Relaxed point defects in AlP (F-43m)

Each is one defect in a periodic cell, named by the atoms that it adds and removes. Nearby atoms may have rearranged, and its site needn't be the most stable one. Unless it was free, the lattice is the bulk crystal's, which may come from another functional.

One P vacancy (Al27P26, charge +3), relaxed in r2SCAN:
53
Lattice="-8.2192 0 8.2192 0 8.2192 8.2192 -8.2192 8.2192 0" pbc="T T T"
Al -2.742 5.475 2.739
Al -0.308 3.051 3.04
Al -5.161 7.901 3.053
P -4.112 4.106 4.099
P -6.885 6.836 4.113
P -9.596 9.548 4.115
Al -2.737 2.744 5.474
Al -5.469 5.473 5.475
Al -0.004 5.474 5.474
Al -8.2 8.229 5.52
Al -2.736 8.21 5.472
Al -5.49 10.945 5.522
P -6.893 4.121 6.827
P -4.104 6.849 6.843
P -9.592 6.853 6.837
P -12.316 9.548 6.833
P -9.581 12.324 6.847
P -6.842 9.587 6.862
Al -5.169 3.052 7.906
Al -0.316 7.905 7.899
Al -8.209 5.526 8.221
Al -10.912 8.227 8.228
Al -5.478 8.211 8.216
Al -8.214 10.948 8.217
Al -2.788 10.947 8.222
Al -5.494 13.648 8.226
Al -10.953 13.692 8.208
P -9.604 4.124 9.536
P -12.324 6.839 9.542
P -6.849 6.862 9.583
P -9.573 9.587 9.587
P -4.124 9.588 9.578
P -12.311 12.341 9.631
P -6.846 12.309 9.583
P -9.593 15.057 9.625
Al -5.488 5.526 10.945
Al -2.782 8.231 10.938
Al -10.908 10.944 10.946
Al -8.201 13.648 10.939
Al -8.215 8.215 10.952
Al -5.48 10.948 10.951
P -9.588 6.848 12.321
P -12.319 9.632 12.333
P -6.851 9.589 12.309
P -15.024 12.339 12.336
P -9.59 12.339 12.325
P -12.323 15.074 12.323
Al -5.492 8.228 13.648
Al -8.211 10.945 13.644
Al -10.96 13.703 13.691
P -9.6 9.632 15.053
P -12.327 12.337 15.059
P -15.03 15.058 15.056

One P vacancy (Al27P26, charge -3), loosely relaxed in r2SCAN:
53
Lattice="-8.2192 0 8.2192 0 8.2192 8.2192 -8.2192 8.2192 0" pbc="T T T"
Al -10.898 8.203 2.735
P -9.473 9.601 3.999
P -4.095 4.102 4.091
P -6.867 6.824 4.109
Al -5.48 5.485 5.449
Al -13.704 8.21 5.52
Al -8.241 8.196 5.45
Al -10.95 10.911 5.453
P -6.86 4.148 6.812
P -4.09 6.846 6.826
P -6.851 9.58 6.835
P -9.591 12.316 6.825
P -9.632 6.875 6.87
P -12.453 9.642 6.945
Al -10.869 2.735 8.222
Al -13.693 5.498 8.217
Al -8.242 5.462 8.211
Al -11.05 8.223 8.237
Al -5.462 8.209 8.2
Al -8.231 10.943 8.206
Al -10.943 13.696 8.226
Al -5.922 2.729 8.507
Al -16.149 8.437 8.45
P -12.361 12.327 9.548
P -9.477 4.041 9.63
P -12.421 6.906 9.638
P -6.843 6.853 9.581
P -9.614 9.587 9.589
P -4.085 9.581 9.579
P -6.857 12.312 9.584
P -9.555 15.081 9.552
Al -15.797 10.69 10.544
Al -14.081 8.467 10.823
Al -10.947 5.467 10.9
Al -5.469 10.943 10.95
Al -8.231 8.207 10.957
Al -11.035 10.948 10.962
Al -13.68 13.681 10.969
Al -8.247 13.699 10.959
P -9.596 6.836 12.324
P -12.372 9.544 12.309
P -6.853 9.586 12.326
P -15.058 12.305 12.291
P -9.619 12.31 12.319
P -12.317 15.093 12.335
Al -10.942 8.27 13.69
Al -13.676 10.961 13.667
Al -8.242 10.953 13.721
Al -16.406 13.68 13.677
Al -10.967 13.691 13.706
P -9.529 9.541 15.098
P -12.31 12.314 15.094
P -15.086 15.065 15.079

One P vacancy (Al27P26, charge +1), relaxed in r2SCAN:
53
Lattice="-8.2192 0 8.2192 0 8.2192 8.2192 -8.2192 8.2192 0" pbc="T T T"
Al -2.73 5.473 2.751
Al -5.407 8.156 2.806
P -4.115 4.111 4.096
P -6.863 6.851 4.102
P -9.579 9.576 4.095
Al -2.74 2.765 5.474
Al -5.461 5.471 5.483
Al -0.017 5.477 5.469
Al -8.217 8.221 5.489
Al -2.733 8.211 5.477
Al -5.483 10.958 5.488
P -9.592 6.851 6.838
P -4.11 6.859 6.845
P -6.847 9.589 6.848
P -9.58 12.329 6.85
P -6.864 4.099 6.851
P -12.338 9.575 6.853
Al -5.481 2.742 8.214
Al -8.22 5.49 8.21
Al -2.742 5.476 8.195
Al -10.942 8.221 8.212
Al -5.482 8.218 8.219
Al -0.044 8.188 8.169
Al -8.215 10.952 8.217
Al -2.754 10.96 8.213
Al -5.484 13.682 8.215
P -9.58 4.101 9.566
P -6.85 6.849 9.581
P -12.331 6.853 9.565
P -9.584 9.589 9.583
P -4.111 9.59 9.581
P -12.337 12.319 9.598
P -6.847 12.325 9.583
P -9.581 15.078 9.6
Al -8.212 8.219 10.947
Al -10.943 10.957 10.95
Al -5.48 10.952 10.949
Al -8.214 13.682 10.948
Al -8.219 2.743 10.951
Al -5.479 5.49 10.953
Al -2.754 8.22 10.954
P -9.586 6.859 12.319
P -12.325 9.608 12.326
P -6.849 9.59 12.317
P -15.054 12.321 12.314
P -9.589 12.335 12.321
P -12.328 15.069 12.324
Al -5.479 8.221 13.677
Al -8.217 10.958 13.677
Al -10.958 13.699 13.689
P -9.587 9.611 15.064
P -12.328 12.337 15.058
P -15.052 15.078 15.069

One P vacancy (Al27P26, charge -1), loosely relaxed in r2SCAN:
53
Lattice="-8.2192 0 8.2192 0 8.2192 8.2192 -8.2192 8.2192 0" pbc="T T T"
Al -8.222 5.554 2.698
Al -10.897 8.21 2.703
Al -7.826 10.607 2.821
Al -5.745 8.544 2.883
P -4.099 4.106 4.089
P -9.558 9.544 4.135
P -6.875 6.852 4.158
Al -2.736 2.737 5.472
Al -5.471 5.472 5.467
Al -2.737 8.202 5.472
Al -8.221 13.69 5.476
Al -8.243 8.173 5.555
Al -5.43 10.991 5.565
P -6.893 4.107 6.777
P -12.356 9.55 6.814
P -9.625 6.815 6.919
P -4.107 6.839 6.852
P -6.847 9.591 6.88
P -9.595 12.326 6.855
Al -7.957 0.342 8.076
Al -5.859 2.422 8.115
Al -10.886 2.749 8.239
Al -8.224 5.41 8.24
Al -11.022 8.211 8.249
Al -5.469 8.208 8.23
Al -8.224 10.961 8.235
Al -10.967 13.689 8.234
Al -13.694 5.556 8.252
P -12.482 12.187 9.487
P -9.465 15.209 9.484
P -6.848 6.827 9.582
P -9.615 9.592 9.586
P -4.082 9.59 9.579
P -6.848 12.355 9.583
P -9.43 3.961 9.681
P -12.45 6.985 9.686
Al -10.942 5.465 10.929
Al -8.225 8.209 10.934
Al -11.029 10.966 10.928
Al -5.471 10.96 10.931
Al -13.692 13.632 10.928
P -9.629 12.381 12.237
P -9.585 6.839 12.313
P -6.849 9.59 12.286
P -12.295 15.036 12.251
P -12.305 9.628 12.408
P -15.021 12.316 12.377
Al -5.453 8.178 13.616
Al -8.264 10.994 13.598
Al -10.959 13.701 13.694
P -9.608 9.632 14.976
P -15.044 15.081 15.018
P -12.29 12.381 15.149

One P vacancy (Al27P26, charge -2, atomic moments summing to 0.3 μB), loosely relaxed in r2SCAN:
53
Lattice="-8.2192 0 8.2192 0 8.2192 8.2192 -8.2192 8.2192 0" pbc="T T T"
Al -10.893 8.226 2.73
P -9.451 9.655 3.966
P -4.103 4.103 4.105
P -6.864 6.813 4.086
Al -8.215 8.224 5.411
Al -5.485 5.484 5.47
Al -13.7 8.223 5.535
Al -10.96 10.932 5.471
Al -8.229 2.71 5.551
P -9.621 6.909 6.815
P -4.097 6.857 6.831
P -6.846 9.59 6.82
P -9.593 12.318 6.836
P -6.861 4.147 6.861
P -12.465 9.654 6.979
Al -10.876 2.708 8.203
Al -8.248 5.525 8.186
Al -2.737 5.481 8.218
Al -11.024 8.225 8.22
Al -5.467 8.225 8.201
Al -8.225 10.94 8.206
Al -16.106 8.252 8.533
Al -5.865 2.769 8.578
P -9.561 4.137 9.575
P -12.353 6.819 9.574
P -6.847 6.875 9.583
P -9.611 9.589 9.586
P -4.086 9.588 9.58
P -6.848 12.299 9.583
P -12.353 12.356 9.594
P -9.565 15.038 9.596
Al -7.831 2.763 10.574
Al -14.029 8.254 10.64
Al -10.959 5.484 10.944
Al -8.228 8.224 10.964
Al -11.034 10.927 10.967
Al -5.47 10.939 10.96
Al -8.247 13.645 10.984
Al -13.669 13.743 10.984
P -12.436 9.494 12.216
P -9.599 6.858 12.334
P -6.85 9.588 12.346
P -15.053 12.358 12.303
P -9.615 12.264 12.35
P -12.295 15.127 12.351
Al -13.682 10.928 13.619
Al -8.212 5.482 13.692
Al -10.956 8.288 13.694
Al -10.957 13.684 13.694
P -12.297 12.263 15.039
P -15.051 15.032 15.081
P -9.472 9.492 15.175
Al -13.665 13.645 16.405

One P vacancy (Al27P26, charge -4, atomic moments summing to 0.3 μB), relaxed in r2SCAN:
53
Lattice="-8.2192 0 8.2192 0 8.2192 8.2192 -8.2192 8.2192 0" pbc="T T T"
Al -5.471 2.742 2.737
Al -8.242 5.52 2.751
Al -10.905 8.206 2.761
P -4.101 4.123 4.104
P -6.84 6.887 4.072
P -9.556 9.612 4.075
Al -8.256 8.2 5.436
Al -8.229 2.736 5.531
Al -5.519 5.501 5.453
Al -13.698 8.192 5.528
Al -10.975 10.901 5.482
P -4.087 6.857 6.822
P -6.857 9.588 6.827
P -9.6 12.342 6.831
P -6.812 4.099 6.858
P -9.599 6.841 6.869
P -12.419 9.624 6.924
Al -10.868 2.733 8.217
Al -8.232 5.412 8.218
Al -13.679 5.516 8.202
Al -11.032 8.196 8.223
Al -5.468 8.212 8.198
Al -8.229 10.964 8.203
Al -10.942 13.718 8.259
Al -16.077 8.544 8.55
Al -14.096 10.758 8.538
P -12.361 12.306 9.535
P -9.505 4.036 9.642
P -6.842 6.837 9.579
P -12.395 6.894 9.631
P -9.604 9.586 9.58
P -4.092 9.584 9.586
P -6.855 12.34 9.585
P -9.541 15.121 9.556
Al -15.872 10.629 10.512
Al -14.111 8.566 10.662
Al -10.949 5.471 10.88
Al -8.226 8.202 10.957
Al -11.028 10.955 10.959
Al -13.689 13.639 10.965
P -9.605 6.842 12.326
P -12.382 9.54 12.27
P -6.846 9.584 12.332
P -15.1 12.287 12.278
P -9.594 12.307 12.321
P -12.334 15.062 12.323
Al -13.683 10.958 13.63
Al -10.948 8.299 13.684
Al -16.387 13.697 13.682
Al -10.962 13.68 13.704
P -9.518 9.533 15.116
P -12.321 12.299 15.078
P -15.103 15.094 15.102

One Al vacancy (Al26P27, charge -3), relaxed in r2SCAN:
53
Lattice="-8.2192 0 8.2192 0 8.2192 8.2192 -8.2192 8.2192 0" pbc="T T T"
P -4.115 4.133 4.106
P -6.858 6.854 4.081
P -9.603 9.597 4.09
Al -8.226 8.218 5.45
Al -5.497 5.503 5.488
Al -10.955 10.965 5.485
P -6.849 4.094 6.844
P -9.594 6.847 6.844
P -12.349 9.596 6.838
P -6.856 9.59 6.849
P -9.593 12.36 6.847
P -4.09 6.853 6.851
Al -8.222 5.452 8.219
Al -10.987 8.218 8.214
Al -5.458 8.218 8.222
Al -8.223 10.987 8.217
Al -13.762 10.896 8.29
Al -10.915 13.749 8.302
P -15.165 9.515 9.491
P -9.547 15.132 9.535
P -9.596 4.094 9.593
P -6.848 6.846 9.594
P -12.359 6.855 9.582
P -9.59 9.59 9.587
P -4.098 9.596 9.598
P -12.336 12.314 9.571
P -6.856 12.362 9.585
Al -10.951 5.504 10.944
Al -13.771 8.306 10.888
Al -16.367 10.894 10.895
Al -5.494 10.966 10.947
Al -8.311 13.751 10.906
Al -10.917 16.359 10.912
Al -8.219 8.217 10.986
Al -10.978 10.96 10.98
Al -13.688 13.668 10.973
P -12.329 9.557 12.331
P -6.842 9.596 12.344
P -15.091 12.314 12.324
P -9.571 12.313 12.336
P -12.331 15.076 12.329
P -9.589 6.852 12.354
Al -13.681 10.96 13.68
Al -16.356 13.75 13.748
Al -10.973 13.667 13.685
Al -13.747 16.359 13.744
Al -10.888 8.302 13.772
Al -8.295 10.889 13.764
P -12.323 12.312 15.087
P -15.122 15.132 15.116
P -9.489 9.503 15.173
Al -13.751 13.75 16.35
Al -10.897 10.89 16.367

One Al vacancy (Al26P27, charge -2, atomic moments summing to 0.5 μB), relaxed in r2SCAN:
53
Lattice="-8.2192 0 8.2192 0 8.2192 8.2192 -8.2192 8.2192 0" pbc="T T T"
P -4.116 4.123 4.106
P -6.85 6.865 4.093
P -9.581 9.612 4.091
Al -2.746 2.736 5.476
Al -5.494 5.497 5.484
Al -8.224 8.222 5.461
P -6.849 4.103 6.845
P -9.593 6.855 6.848
P -4.101 6.863 6.841
P -6.847 9.6 6.841
P -9.599 12.335 6.84
P -12.349 9.611 6.859
Al -8.222 5.458 8.219
Al -10.979 8.222 8.217
Al -5.466 8.221 8.219
Al -8.224 10.968 8.217
Al -10.956 13.712 8.237
Al -13.781 10.904 8.295
P -15.172 9.491 9.489
P -9.595 4.104 9.592
P -12.347 6.863 9.592
P -6.851 6.854 9.589
P -9.599 9.599 9.594
P -4.098 9.611 9.575
P -12.346 12.321 9.576
P -6.85 12.336 9.59
P -9.597 15.039 9.591
Al -10.955 5.497 10.949
Al -2.703 8.222 10.917
Al -13.763 8.308 10.896
Al -16.363 10.905 10.879
Al -8.221 8.221 10.975
Al -10.981 10.97 10.981
Al -5.485 10.954 10.956
Al -13.694 13.689 10.965
Al -8.245 13.711 10.952
P -9.598 6.862 12.341
P -12.329 9.569 12.33
P -6.865 9.61 12.344
P -15.083 12.321 12.313
P -9.576 12.319 12.346
P -12.33 15.091 12.329
Al -5.524 8.22 13.738
Al -13.678 10.971 13.679
Al -16.418 13.712 13.703
Al -10.966 13.686 13.693
Al -10.897 8.306 13.763
Al -8.299 10.899 13.782
P -12.313 12.319 15.084
P -15.071 15.04 15.065
P -9.486 9.482 15.174
Al -10.878 10.899 16.362
Al -13.708 13.712 16.414

One interstitial P atom (Al27P28, charge +1), loosely relaxed in r2SCAN:
55
Lattice="-8.2192 0 8.2192 0 8.2192 8.2192 -8.2192 8.2192 0" pbc="T T T"
P -0.49 1.879 1.567
Al -5.436 2.72 2.724
Al -10.864 8.261 2.723
Al -2.711 5.416 2.807
Al -8.459 11.131 3.508
P -4.108 4.091 4.143
P -6.873 6.91 4.066
P -9.784 9.518 4.46
Al -5.475 5.543 5.424
Al -5.402 10.915 5.52
Al -8.19 8.177 5.58
Al -11.069 10.988 5.669
P -6.836 4.135 6.751
P -4.078 6.868 6.806
P -9.57 6.787 6.892
P -12.356 9.526 6.925
P -6.809 9.589 6.873
P -9.56 12.346 6.874
Al -5.419 2.845 8.096
Al -13.624 5.415 8.208
Al -8.113 5.475 8.192
Al -2.709 5.521 8.208
Al -10.918 8.183 8.248
Al -5.417 8.219 8.215
Al -8.185 10.958 8.231
P -14.918 9.493 9.225
P -9.52 15.102 9.543
P -9.468 4.048 9.556
P -12.276 6.785 9.601
P -6.799 6.854 9.574
P -9.557 9.582 9.581
P -4.047 9.591 9.582
P -6.799 12.32 9.587
P -12.301 12.353 9.552
Al -5.419 5.505 10.923
Al -13.691 8.22 10.908
Al -8.181 8.209 10.937
Al -10.935 10.966 10.916
Al -8.187 13.703 10.911
P -9.532 6.81 12.299
P -12.329 9.598 12.262
P -6.793 9.561 12.296
P -9.56 12.341 12.27
P -12.253 15.067 12.291
P -14.938 12.388 12.418
Al -10.955 8.193 13.594
Al -8.184 10.948 13.6
Al -16.4 13.699 13.723
Al -10.916 13.676 13.673
Al -13.643 16.407 13.659
P -9.548 9.546 14.907
P -14.958 14.978 15.006
P -12.234 12.287 15.067
Al -8.18 8.113 16.213
Al -10.871 10.862 16.378

One interstitial P atom (Al27P28, charge -1), loosely relaxed in r2SCAN:
55
Lattice="-8.2192 0 8.2192 0 8.2192 8.2192 -8.2192 8.2192 0" pbc="T T T"
P -7.64 9.271 2.154
Al -5.47 2.726 2.749
Al -2.754 5.477 2.747
Al -10.916 8.206 2.722
Al -0.166 2.988 2.898
P -4.1 4.095 4.118
P -6.816 6.792 4.109
P -9.631 9.588 4.152
Al -8.199 8.204 5.432
Al -8.217 2.74 5.5
Al -10.958 5.485 5.477
Al -5.471 5.477 5.461
Al -13.715 8.206 5.527
Al -10.955 10.938 5.478
Al -8.225 13.696 5.495
P -6.875 4.188 6.823
P -4.101 6.85 6.839
P -9.596 6.878 6.837
P -12.28 9.589 6.804
P -6.85 9.59 6.824
P -9.596 12.314 6.84
Al -5.313 2.988 8.054
Al -10.94 2.74 8.218
Al -8.223 5.541 8.214
Al -10.999 8.205 8.236
Al -5.461 8.238 8.201
Al -8.227 10.943 8.21
Al -10.943 13.695 8.211
Al -5.479 13.676 8.218
Al -16.394 8.231 8.272
P -14.274 9.269 8.796
P -9.617 4.188 9.559
P -12.318 6.788 9.617
P -6.849 6.898 9.587
P -9.61 9.59 9.589
P -4.087 9.591 9.589
P -6.849 12.295 9.588
P -12.302 12.405 9.614
P -9.597 15.011 9.559
Al -13.745 8.229 10.899
Al -5.474 5.541 10.962
Al -8.233 8.238 10.977
Al -10.978 10.958 10.957
Al -8.219 13.676 10.957
P -9.596 6.851 12.337
P -12.357 9.583 12.298
P -9.596 12.318 12.336
P -12.322 15.098 12.337
P -6.847 9.591 12.354
P -15.041 12.404 12.351
Al -10.96 8.237 13.697
Al -13.7 10.957 13.676
P -9.563 9.584 15.093
P -12.322 12.319 15.057
P -15.101 15.014 15.067

One interstitial P atom (Al27P28, charge -3), relaxed in r2SCAN:
55
Lattice="-8.2192 0 8.2192 0 8.2192 8.2192 -8.2192 8.2192 0" pbc="T T T"
Al -2.765 2.765 0.024
Al -5.499 5.475 0.049
Al -2.733 0.053 2.739
Al -8.172 5.474 2.727
Al -5.487 8.162 2.735
Al -0.019 2.76 2.771
P -4.111 4.124 4.11
P -6.866 6.856 4.113
P -9.58 9.598 4.12
Al -8.206 2.77 5.448
Al -5.485 0.054 5.486
Al -5.49 5.49 5.491
Al -0.041 5.467 5.494
Al -8.232 8.199 5.495
Al -2.743 8.17 5.478
Al -10.951 10.97 5.488
P -9.618 6.812 6.823
P -6.862 4.113 6.858
P -4.108 6.854 6.87
P -12.321 9.597 6.859
P -6.85 9.566 6.856
P -9.574 12.32 6.864
Al -8.224 0.041 8.216
Al -5.459 2.757 8.194
Al -8.214 5.502 8.227
Al -2.723 5.468 8.181
Al -10.945 8.2 8.208
Al -5.493 8.196 8.24
Al -8.219 10.934 8.223
P -12.287 12.335 9.421
P -9.577 4.113 9.584
P -6.804 6.801 9.635
P -12.328 6.856 9.572
P -15.056 9.61 9.603
P -9.585 9.565 9.593
P -4.116 9.597 9.581
P -6.866 12.321 9.576
P -9.581 15.092 9.582
Al -8.2 8.194 10.948
Al -10.949 5.491 10.95
Al -10.996 10.945 10.986
Al -5.489 10.97 10.952
Al -13.598 13.637 11.052
P -9.573 6.855 12.332
P -12.339 9.359 12.32
P -6.862 9.6 12.324
P -12.315 12.238 12.347
P -9.437 12.354 12.276
P -12.324 15.281 12.336
P -15.222 12.337 12.378
Al -11.041 13.654 13.628
Al -13.664 10.944 13.677
P -9.612 9.617 15.048
P -15.079 15.092 15.077
P -12.378 12.351 15.241

One interstitial P atom (Al27P28, charge +2, atomic moments summing to 0.4 μB), loosely relaxed in r2SCAN:
55
Lattice="-8.2192 0 8.2192 0 8.2192 8.2192 -8.2192 8.2192 0" pbc="T T T"
Al -2.822 5.547 2.818
Al -10.943 8.182 2.766
Al -5.466 8.181 2.756
Al -8.18 10.897 2.825
P -4.097 4.078 4.124
P -6.862 6.84 4.106
P -9.595 9.565 4.13
Al -5.402 5.546 5.401
Al -2.811 8.155 5.411
Al -13.675 8.183 5.498
Al -8.207 8.214 5.488
Al -10.938 10.94 5.504
Al -5.495 10.932 5.489
Al -8.215 13.666 5.502
P -6.788 4.078 6.843
P -9.608 6.856 6.833
P -12.311 9.564 6.846
P -4.094 6.838 6.875
P -6.848 9.572 6.861
P -9.58 12.31 6.861
P -8.52 3.05 7.925
Al -8.215 5.627 8.226
Al -10.953 8.213 8.233
Al -5.485 8.212 8.22
Al -8.215 10.938 8.227
Al -2.908 10.937 8.237
Al -10.939 13.665 8.227
Al -5.492 13.674 8.235
Al -13.616 10.899 8.261
Al -8.169 16.332 8.273
P -12.336 6.841 9.578
P -6.816 6.851 9.624
P -4.126 9.54 9.632
P -15.047 9.553 9.611
P -9.581 9.572 9.593
P -12.316 12.322 9.601
P -6.845 12.303 9.596
P -9.594 15.039 9.606
P -9.601 4.076 9.653
Al -10.951 10.933 10.947
Al -8.205 13.673 10.949
Al -8.221 8.212 10.955
Al -5.481 10.947 10.96
Al -13.68 13.669 10.981
P -9.565 6.839 12.346
P -6.81 9.541 12.316
P -12.338 9.594 12.322
P -15.06 12.322 12.345
P -9.601 12.329 12.31
P -12.32 15.043 12.341
Al -8.203 10.937 13.536
Al -10.956 13.675 13.704
P -9.57 9.525 15.094
P -12.351 12.33 15.057
P -15.055 15.04 15.066

One interstitial P atom (Al27P28, charge -2, atomic moments summing to 0.4 μB), loosely relaxed in r2SCAN:
55
Lattice="-8.2192 0 8.2192 0 8.2192 8.2192 -8.2192 8.2192 0" pbc="T T T"
Al -2.741 2.757 0.064
Al -5.527 5.482 0.093
Al -5.517 8.132 2.737
Al -2.719 0.08 2.753
P -4.115 4.126 4.111
P -6.902 6.817 4.11
P -9.547 9.623 4.124
Al -5.514 0.088 5.477
Al -2.739 2.743 5.479
Al -5.505 5.48 5.488
Al -2.725 8.147 5.471
Al -8.217 8.211 5.499
P -6.912 4.108 6.824
P -9.602 6.841 6.849
P -4.113 6.846 6.85
P -9.549 12.317 6.817
P -12.329 9.593 6.852
P -6.834 9.579 6.857
Al -5.5 2.746 8.149
Al -2.707 5.467 8.14
Al -8.233 0.019 8.215
Al -8.208 5.503 8.237
Al -10.958 8.207 8.217
Al -5.484 8.201 8.231
Al -8.214 10.939 8.215
P -12.298 12.316 9.352
P -9.54 4.105 9.615
P -12.327 6.849 9.591
P -6.797 6.818 9.627
P -15.052 9.592 9.585
P -9.58 9.565 9.576
P -4.115 9.592 9.59
P -6.896 12.318 9.62
P -9.617 15.092 9.577
Al -8.207 8.194 10.944
Al -11.075 10.894 10.911
Al -10.942 5.479 10.953
Al -16.381 10.983 11.003
Al -5.49 10.962 10.96
Al -13.513 13.678 10.987
Al -8.264 13.678 10.958
P -9.548 6.818 12.333
P -12.343 9.335 12.311
P -6.903 9.627 12.318
P -9.606 12.351 12.284
P -12.331 15.324 12.346
P -15.048 12.33 12.367
P -12.234 12.29 12.354
Al -13.558 10.92 13.724
Al -8.29 10.992 13.652
Al -16.393 13.673 13.693
Al -11.105 13.736 13.731
P -9.629 9.603 15.064
P -15.058 15.095 15.082
P -12.376 12.352 15.312

One interstitial Al atom (Al28P27, charge +3), loosely relaxed in r2SCAN:
55
Lattice="-8.2192 0 8.2192 0 8.2192 8.2192 -8.2192 8.2192 0" pbc="T T T"
Al -0.057 0.048 0.06
Al -2.676 2.668 0.068
Al -5.473 5.479 0.163
Al -2.683 0.05 2.685
Al -0.064 2.668 2.681
Al -5.474 2.754 2.757
Al -8.204 5.482 2.759
Al -2.757 5.469 2.759
Al -5.487 8.199 2.762
P -4.113 4.112 4.115
P -6.844 6.841 4.12
P -9.592 9.583 4.136
Al -5.481 0.162 5.481
Al -8.207 2.753 5.487
Al -2.754 2.753 5.477
Al -10.803 5.478 5.491
Al -5.48 5.47 5.484
Al -0.16 5.482 5.475
Al -8.202 8.199 5.477
Al -2.759 8.2 5.488
Al -5.48 10.802 5.484
P -4.116 6.843 6.846
P -6.85 4.111 6.85
P -9.572 6.875 6.878
P -12.307 9.61 6.875
P -6.87 9.574 6.871
P -9.606 12.313 6.867
Al -5.486 2.753 8.208
Al -8.205 5.47 8.205
Al -2.757 5.481 8.206
Al -10.948 8.233 8.235
Al -5.475 8.2 8.203
Al -8.225 10.956 8.227
P -9.589 4.132 9.592
P -12.304 6.874 9.612
P -6.878 6.877 9.57
P -15.047 9.584 9.591
P -9.592 9.606 9.591
P -4.135 9.583 9.594
P -12.316 12.313 9.575
P -6.866 12.312 9.609
P -9.59 15.045 9.592
Al -5.49 5.481 10.803
Al -8.234 8.234 10.948
Al -10.957 10.956 10.957
P -9.611 6.876 12.304
P -12.313 9.574 12.313
P -6.875 9.612 12.306
P -15.056 12.342 12.347
P -9.575 12.313 12.315
P -12.352 15.047 12.354
Al -13.7 13.696 13.702
P -9.588 9.584 15.049
P -15.047 15.047 15.05
P -12.342 12.34 15.061

P in place of one Al atom (Al63P65, charge +2), relaxed in r2SCAN:
128
Lattice="-10.9589 0 10.9589 0 10.9589 10.9589 -10.9589 10.9589 0" pbc="T T T"
Al -5.48 5.48 0.004
Al -2.751 2.75 0.056
Al -8.21 8.209 0.062
Al -2.747 0.058 2.748
Al -10.897 8.209 2.75
Al -5.49 2.747 2.75
Al -0.057 2.75 2.751
Al -8.207 5.463 2.752
Al -2.749 5.488 2.75
Al -5.466 8.204 2.752
Al -8.207 10.898 2.753
P -4.11 4.109 4.111
P -6.847 6.845 4.112
P -9.585 9.587 4.13
P -12.327 12.329 4.128
Al -5.479 0 5.48
Al -8.208 2.747 5.468
Al -2.75 2.747 5.492
Al -10.954 5.48 5.479
Al -5.478 5.475 5.48
Al -0.003 5.48 5.48
Al -13.695 8.225 5.482
Al -8.207 8.205 5.493
Al -2.751 8.205 5.467
Al -10.956 10.958 5.501
Al -5.479 10.951 5.479
Al -8.222 13.697 5.483
P -6.848 4.109 6.849
P -4.111 6.846 6.848
P -6.848 9.592 6.849
P -15.069 12.323 6.849
P -12.323 15.069 6.848
P -9.593 6.847 6.85
P -12.328 9.589 6.852
P -9.586 12.332 6.853
Al -8.212 0.059 8.212
Al -5.467 2.747 8.209
Al -10.902 2.75 8.208
Al -13.696 5.484 8.221
Al -8.208 5.488 8.21
Al -2.751 5.464 8.208
Al -16.437 8.225 8.223
Al -10.956 8.221 8.222
Al -5.491 8.205 8.208
Al -0.061 8.209 8.21
Al -2.752 10.899 8.206
Al -13.695 10.96 8.223
Al -8.221 10.956 8.222
Al -10.961 13.695 8.223
Al -5.483 13.697 8.222
Al -8.224 16.437 8.224
P -9.59 4.126 9.589
P -6.849 6.848 9.594
P -12.33 6.853 9.587
P -15.066 9.589 9.589
P -9.589 9.59 9.589
P -4.128 9.588 9.586
P -17.79 12.329 9.591
P -12.327 12.328 9.591
P -6.852 12.332 9.586
P -15.07 15.069 9.595
P -9.587 15.067 9.588
P -12.331 17.788 9.587
Al -8.209 2.749 10.902
Al -2.748 8.21 10.899
P -10.959 0.004 10.959
Al -10.959 5.5 10.959
Al -5.479 5.48 10.956
Al -13.696 8.221 10.961
Al -8.221 8.221 10.957
Al -16.417 10.958 10.962
Al -10.958 10.957 10.959
Al -5.5 10.959 10.956
Al -13.695 13.695 10.958
Al -8.222 13.695 10.961
Al -10.958 16.417 10.959
P -12.328 4.126 12.328
P -15.068 6.848 12.325
P -9.588 6.853 12.33
P -17.789 9.587 12.333
P -12.329 9.59 12.329
P -6.851 9.589 12.328
P -20.615 12.259 12.262
P -15.065 12.332 12.332
P -9.59 12.328 12.328
P -4.127 12.33 12.327
P -17.826 15.052 12.329
P -12.33 15.067 12.33
P -6.847 15.068 12.324
P -15.048 17.83 12.328
P -9.586 17.787 12.332
P -12.256 20.618 12.257
Al -8.222 5.483 13.696
Al -10.961 8.221 13.696
Al -5.481 8.225 13.695
Al -13.696 10.955 13.696
Al -8.222 10.96 13.695
Al -16.435 13.697 13.696
Al -10.956 13.695 13.696
Al -13.694 16.437 13.694
P -12.328 17.83 15.048
P -15.048 20.551 15.049
P -12.324 6.848 15.068
P -15.069 9.592 15.07
P -9.589 9.59 15.066
P -17.826 12.331 15.051
P -12.332 12.332 15.065
P -6.848 12.323 15.069
P -20.547 15.053 15.052
P -15.068 15.072 15.067
P -9.594 15.068 15.071
P -17.808 17.812 15.068
Al -8.223 8.225 16.437
Al -10.962 10.959 16.417
Al -13.696 13.697 16.434
Al -16.439 16.441 16.438
P -12.332 9.588 17.789
P -15.052 12.331 17.824
P -9.591 12.33 17.79
P -17.809 15.073 17.809
P -12.33 15.054 17.824
P -20.549 17.83 17.828
P -15.069 17.812 17.808
P -17.829 20.551 17.828
P -15.052 15.054 20.547
P -17.829 17.83 20.549
P -12.262 12.259 20.615
P -20.619 20.617 20.62
